Relaxed structures: I41md TaP(001) on P-62m TaN(10-11)

10 cells of TaP(001) on 4 of TaN(10-11), with [130] along [1-210]; the film is strained by +2.1% and −1.0% in the plane and −0.3% along its normal. The learned potential PET-MAD placed the film on the substrate, for up to three pairs of terminations. DFT then relaxed up to 6 Å on each side of the interface, with the rest of the substrate held and the rest of the film rigid, and the same atoms of each slab alone.

The strained slab of I41md TaP(001) alone (50 P and 50 Ta atoms), relaxed in r2SCAN+rVV10:
100
Lattice="-10.3855 0 0 0 -10.7074 0 0 0 25.6" pbc="T T F"
Ta -7.678 -9.697 6.642
Ta -0.411 -8.625 6.642
Ta -3.524 -7.555 6.642
Ta -6.642 -6.483 6.642
Ta -9.755 -5.414 6.642
Ta -2.487 -4.342 6.642
Ta -5.601 -3.272 6.642
Ta -8.719 -2.2 6.642
Ta -1.447 -1.131 6.642
Ta -4.565 -0.059 6.642
P -2.487 -9.697 7.444
P -5.602 -8.624 7.444
P -8.718 -7.556 7.444
P -1.448 -6.483 7.444
P -4.564 -5.414 7.444
P -7.679 -4.342 7.444
P -0.41 -3.273 7.444
P -3.525 -2.2 7.444
P -6.641 -1.131 7.444
P -9.756 -0.058 7.444
Ta -0.929 -10.232 9.362
Ta -4.044 -9.161 9.362
Ta -7.16 -8.09 9.362
Ta -10.276 -7.02 9.362
Ta -3.006 -5.949 9.362
Ta -6.122 -4.878 9.362
Ta -9.237 -3.807 9.362
Ta -1.967 -2.737 9.362
Ta -5.083 -1.666 9.362
Ta -8.199 -0.595 9.362
P -6.122 -10.232 10.316
P -9.237 -9.161 10.317
P -1.967 -8.09 10.316
P -5.083 -7.019 10.317
P -8.199 -5.949 10.316
P -0.929 -4.878 10.317
P -4.044 -3.807 10.316
P -7.16 -2.736 10.317
P -10.276 -1.666 10.316
P -3.006 -0.595 10.317
Ta -2.487 -9.696 12.191
Ta -5.602 -8.626 12.191
Ta -8.718 -7.555 12.191
Ta -1.448 -6.484 12.191
Ta -4.564 -5.413 12.191
Ta -7.679 -4.343 12.191
Ta -0.41 -3.272 12.191
Ta -3.525 -2.201 12.191
Ta -6.641 -1.131 12.191
Ta -9.757 -0.06 12.191
P -7.679 -9.696 13.134
P -0.409 -8.625 13.134
P -3.524 -7.554 13.134
P -6.64 -6.483 13.134
P -9.756 -5.413 13.134
P -2.486 -4.342 13.134
P -5.601 -3.271 13.134
P -8.717 -2.2 13.134
P -1.447 -1.13 13.134
P -4.563 -0.059 13.134
Ta -6.117 -10.225 15.014
Ta -9.233 -9.154 15.014
Ta -1.963 -8.083 15.014
Ta -5.079 -7.012 15.014
Ta -8.195 -5.942 15.014
Ta -0.925 -4.871 15.014
Ta -4.04 -3.8 15.014
Ta -7.156 -2.729 15.014
Ta -10.272 -1.659 15.014
Ta -3.002 -0.588 15.014
P -0.924 -10.225 15.965
P -4.039 -9.154 15.965
P -7.155 -8.084 15.965
P -10.271 -7.013 15.965
P -3.001 -5.942 15.965
P -6.116 -4.871 15.965
P -9.232 -3.801 15.965
P -1.962 -2.73 15.965
P -5.078 -1.659 15.965
P -8.193 -0.588 15.965
Ta -7.673 -9.688 17.892
Ta -0.403 -8.617 17.892
Ta -3.519 -7.546 17.892
Ta -6.634 -6.476 17.892
Ta -9.75 -5.405 17.892
Ta -2.48 -4.334 17.892
Ta -5.596 -3.263 17.892
Ta -8.711 -2.192 17.892
Ta -1.442 -1.122 17.892
Ta -4.557 -0.051 17.892
P -2.482 -9.687 18.803
P -5.598 -8.616 18.803
P -8.713 -7.545 18.803
P -1.444 -6.475 18.803
P -4.559 -5.404 18.803
P -7.675 -4.333 18.803
P -0.405 -3.263 18.803
P -3.521 -2.192 18.803
P -6.636 -1.121 18.803
P -9.752 -0.05 18.803
